Relaxed structures: P4/mmm BaNb4O6(001) on R-3m CuGaO2(01-12)

2 cells of BaNb4O6(001) on 2 of CuGaO2(01-12), with [1-10] along [2-1-10]; the film is strained by +1.1% and +0.1% in the plane and −0.3% along its normal. The learned potential PET-MAD placed the film on the substrate, for up to three pairs of terminations. DFT then relaxed up to 6 Å on each side of the interface, with the rest of the substrate held and the rest of the film rigid, and the same atoms of each slab alone.

The interface (4 Ba, 18 Cu, 18 Ga, 16 Nb and 60 O atoms), relaxed in r2SCAN+rVV10:
116
Lattice="5.92 0 0 0 5.9763 0 0 0 50.4" pbc="T T F"
O 2.959 1.851 6.798
O 5.919 1.851 6.798
Cu 0.001 0.082 7.367
Cu 2.961 0.082 7.367
Ga 1.479 2.864 7.385
Ga 4.439 2.864 7.385
O 0.001 4.229 7.752
O 2.961 4.229 7.752
O 1.481 2.615 9.302
O 4.441 2.615 9.302
Ga 0 3.848 9.736
Ga 2.96 3.848 9.736
Cu 1.483 0.838 9.803
Cu 4.442 0.838 9.803
O 1.481 5.037 10.276
O 4.441 5.037 10.276
O 0 3.352 11.675
O 2.96 3.352 11.675
Cu 0 1.578 12.204
Cu 2.96 1.578 12.204
Ga 1.48 4.566 12.204
Ga 4.44 4.566 12.204
O 0 5.78 12.733
O 2.96 5.78 12.733
O 1.48 4.085 14.131
O 4.44 4.085 14.131
Cu 1.48 2.311 14.66
Cu 4.44 2.311 14.66
Ga 0 5.299 14.66
Ga 2.96 5.299 14.66
O 1.48 0.537 15.19
O 4.44 0.537 15.19
O 0 4.818 16.587
O 2.96 4.818 16.587
Ga 1.48 0.056 17.117
Ga 4.44 0.056 17.117
Cu 0 3.044 17.117
Cu 2.96 3.044 17.117
O 0 1.27 17.646
O 2.96 1.27 17.646
O 1.48 5.551 19.044
O 4.44 5.551 19.044
Ga 0 0.789 19.573
Ga 2.96 0.789 19.573
Cu 1.48 3.777 19.573
Cu 4.44 3.777 19.573
O 1.48 2.003 20.102
O 4.44 2.003 20.102
O 0 0.308 21.5
O 2.96 0.308 21.5
Ga 1.48 1.522 22.029
Ga 4.44 1.522 22.029
Cu 0 4.51 22.029
Cu 2.96 4.51 22.029
O 0 2.733 22.546
O 2.96 2.733 22.539
O 1.484 1.06 23.965
O 4.436 1.06 23.965
Cu 1.483 5.253 24.444
Cu 4.437 5.253 24.444
Ga 0 2.284 24.483
Ga 2.96 2.285 24.467
O 1.488 3.471 24.947
O 4.433 3.471 24.947
O 2.96 1.823 26.524
O -0.001 1.905 26.462
Cu 2.96 0.006 26.718
Cu 0 0.093 26.716
Ga 1.502 3.134 26.921
Ga 4.418 3.134 26.92
O 2.96 4.259 27.224
O 0 4.312 27.257
O 1.468 2.76 29.077
O 4.453 2.759 29.078
Nb 2.96 1.231 29.277
O 1.464 5.785 29.266
O 4.457 5.785 29.266
Nb 0 4.348 29.354
Nb 1.487 2.776 31.206
Nb 4.433 2.776 31.207
O 0 1.3 31.308
O 2.96 4.269 31.297
Nb 1.489 5.781 31.309
Nb 4.431 5.78 31.309
Nb 2.96 1.302 33.291
O 1.48 2.787 33.342
O 4.44 2.787 33.342
Nb 0 4.271 33.281
O 1.48 5.775 33.417
O 4.44 5.776 33.417
Ba 0 1.292 35.342
O 2.959 1.291 35.343
Ba 2.96 4.28 35.342
O 5.919 4.279 35.343
O 1.48 2.787 37.319
O 4.439 2.786 37.32
O 1.48 5.774 37.32
O 4.439 5.775 37.319
Nb 2.959 1.292 37.416
Nb 5.919 4.28 37.416
O 5.916 1.29 39.448
Nb 1.48 2.785 39.42
Nb 4.439 2.788 39.42
O 2.956 4.278 39.448
Nb 1.479 5.776 39.42
Nb 4.44 5.773 39.42
Nb 2.959 1.294 41.45
O 1.48 2.787 41.548
O 4.437 2.786 41.548
Nb 5.919 4.282 41.45
O 1.477 5.774 41.548
O 4.44 5.775 41.548
Ba 0.002 1.297 43.365
Ba 2.962 4.285 43.365
O 2.95 1.286 43.482
O 5.91 4.274 43.482

The strained slab of P4/mmm BaNb4O6(001) alone (4 Ba, 16 Nb and 24 O atoms), relaxed in r2SCAN+rVV10:
44
Lattice="5.92 0 0 0 5.9763 0 0 0 28" pbc="T T F"
O 1.479 2.765 6.868
O 4.44 2.764 6.868
O 1.479 5.754 6.868
O 4.44 5.754 6.868
Nb 2.959 1.275 6.979
Nb 5.919 4.263 6.979
Nb 1.48 2.765 8.917
Nb 4.439 2.766 8.917
Nb 1.478 5.754 8.917
Nb 4.441 5.752 8.917
O 5.919 1.272 8.98
O 2.959 4.26 8.98
Nb 2.959 1.272 10.96
Nb 5.919 4.26 10.96
O 1.479 2.766 11.053
O 4.44 2.766 11.053
O 1.48 5.754 11.053
O 4.439 5.754 11.053
O 2.958 1.272 13.013
Ba 5.919 1.274 13.013
Ba 2.959 4.262 13.013
O 5.918 4.26 13.013
O 1.478 2.768 14.99
O 4.438 2.768 14.991
O 1.478 5.756 14.991
O 4.438 5.756 14.99
Nb 2.958 1.273 15.087
Nb 5.918 4.261 15.087
O 5.915 1.272 17.119
Nb 1.478 2.766 17.091
Nb 4.438 2.77 17.091
O 2.955 4.26 17.119
Nb 1.478 5.758 17.091
Nb 4.438 5.755 17.091
Nb 2.958 1.275 19.121
Nb 5.918 4.263 19.121
O 1.478 2.769 19.219
O 4.435 2.767 19.219
O 1.475 5.756 19.219
O 4.438 5.757 19.219
Ba 0.001 1.278 21.036
Ba 2.961 4.266 21.036
O 2.949 1.267 21.153
O 5.909 4.255 21.153

The interface (4 Ba, 18 Cu, 18 Ga, 16 Nb and 60 O atoms), relaxed in r2SCAN+rVV10:
116
Lattice="5.92 0 0 0 5.9763 0 0 0 50.4" pbc="T T F"
O 2.959 1.851 6.726
O 5.919 1.851 6.726
Cu 0.001 0.082 7.296
Cu 2.961 0.082 7.296
Ga 1.479 2.864 7.313
Ga 4.439 2.864 7.313
O 0.001 4.229 7.68
O 2.961 4.229 7.68
O 1.481 2.615 9.23
O 4.441 2.615 9.23
Cu 1.483 0.838 9.731
Cu 4.442 0.838 9.731
Ga 0 3.848 9.665
Ga 2.96 3.848 9.665
O 1.481 5.037 10.204
O 4.441 5.037 10.204
O 0 3.352 11.603
O 2.96 3.352 11.603
Cu 0 1.578 12.132
Cu 2.96 1.578 12.132
Ga 1.48 4.566 12.132
Ga 4.44 4.566 12.132
O 0 5.78 12.662
O 2.96 5.78 12.662
O 1.48 4.085 14.059
O 4.44 4.085 14.059
Cu 1.48 2.311 14.589
Cu 4.44 2.311 14.589
Ga 0 5.299 14.589
Ga 2.96 5.299 14.589
O 1.48 0.537 15.118
O 4.44 0.537 15.118
O 0 4.818 16.516
O 2.96 4.818 16.516
Ga 1.48 0.056 17.045
Ga 4.44 0.056 17.045
Cu 0 3.044 17.045
Cu 2.96 3.044 17.045
O 0 1.27 17.575
O 2.96 1.27 17.575
O 1.48 5.551 18.972
O 4.44 5.551 18.972
Ga 0 0.789 19.502
Ga 2.96 0.789 19.502
Cu 1.48 3.777 19.502
Cu 4.44 3.777 19.502
O 1.48 2.003 20.031
O 4.44 2.003 20.031
O 0 0.308 21.428
O 2.96 0.308 21.428
Ga 1.48 1.522 21.958
Ga 4.44 1.522 21.958
Cu 0 4.51 21.958
Cu 2.96 4.51 21.958
O 0.012 2.73 22.473
O 2.948 2.73 22.473
O 1.48 1.028 23.898
O 4.44 1.099 23.896
Cu 4.44 5.298 24.3
Ga 0.043 2.276 24.417
Ga 2.917 2.276 24.417
Cu 1.48 5.227 24.426
O 4.44 3.518 24.75
O 1.48 3.459 24.94
O 3.013 1.854 26.406
O 5.868 1.853 26.407
Ga 4.44 3.312 26.585
Cu 3.087 0.009 26.661
Cu 5.793 0.009 26.666
Ga 1.481 2.973 27.186
O 2.981 4.247 27.338
O 5.9 4.246 27.339
O 1.482 2.486 29.067
Ba 1.489 5.657 29.378
O 4.443 5.893 29.427
Ba 4.449 2.606 29.498
O 0.024 1.188 31.305
O 2.949 1.188 31.306
O 0.005 4.159 31.256
O 2.968 4.159 31.256
Nb 1.486 2.666 31.377
Nb 4.446 5.676 31.35
Nb 0.011 1.183 33.401
Nb 2.962 1.182 33.401
O 4.447 2.675 33.385
Nb 0.019 4.155 33.391
Nb 2.954 4.156 33.391
O 1.487 5.657 33.389
Nb 1.487 2.67 35.404
Nb 4.447 5.658 35.404
O 0.005 1.177 35.498
O 2.968 1.176 35.499
O 0.008 4.164 35.499
O 2.965 4.166 35.498
O 1.487 2.669 37.477
Ba 4.448 2.671 37.476
Ba 1.488 5.659 37.476
O 4.447 5.657 37.477
O 0.009 1.175 39.44
O 2.966 1.177 39.439
O 0.006 4.165 39.439
O 2.969 4.163 39.44
Nb 1.488 2.67 39.518
Nb 4.448 5.658 39.518
O 4.447 2.668 41.497
O 1.487 5.656 41.497
Nb 0.006 1.176 41.594
Nb 2.972 1.172 41.592
Nb 0.012 4.16 41.592
Nb 2.966 4.165 41.594
Nb 1.491 2.677 43.52
Nb 4.451 5.665 43.52
O 0.006 1.177 43.643
O 2.969 1.179 43.642
O 0.009 4.167 43.642
O 2.966 4.165 43.643

The strained slab of P4/mmm BaNb4O6(001) alone (4 Ba, 16 Nb and 24 O atoms), relaxed in r2SCAN+rVV10:
44
Lattice="5.92 0 0 0 5.9763 0 0 0 28" pbc="T T F"
O 1.483 2.647 6.835
O 4.452 5.647 6.836
Ba 4.453 2.658 6.977
Ba 1.488 5.653 6.978
O 0.009 1.163 8.784
O 2.97 1.164 8.783
O 0.009 4.151 8.783
O 2.968 4.152 8.781
Nb 1.49 2.658 8.869
Nb 4.449 5.646 8.868
Nb 0.01 1.163 10.91
Nb 2.969 1.166 10.909
O 4.449 2.658 10.892
Nb 2.967 4.15 10.909
Nb 0.01 4.151 10.909
O 1.49 5.646 10.892
Nb 1.49 2.657 12.914
Nb 4.45 5.646 12.914
O 0.008 1.165 13.009
O 2.971 1.164 13.01
O 0.011 4.152 13.01
O 2.968 4.153 13.009
O 1.49 2.656 14.987
Ba 4.451 2.658 14.987
Ba 1.491 5.646 14.987
O 4.45 5.644 14.987
O 2.969 1.164 16.949
O 0.009 4.152 16.949
O 0.012 1.162 16.95
Nb 1.491 2.658 17.029
O 2.972 4.15 16.95
Nb 4.451 5.646 17.029
O 4.45 2.655 19.008
O 1.49 5.644 19.008
Nb 0.009 1.164 19.105
Nb 2.975 1.159 19.103
Nb 0.015 4.148 19.103
Nb 2.97 4.152 19.105
Nb 1.494 2.664 21.031
Nb 4.454 5.652 21.031
O 0.009 1.165 21.153
O 2.972 1.167 21.152
O 0.012 4.155 21.152
O 2.969 4.153 21.153
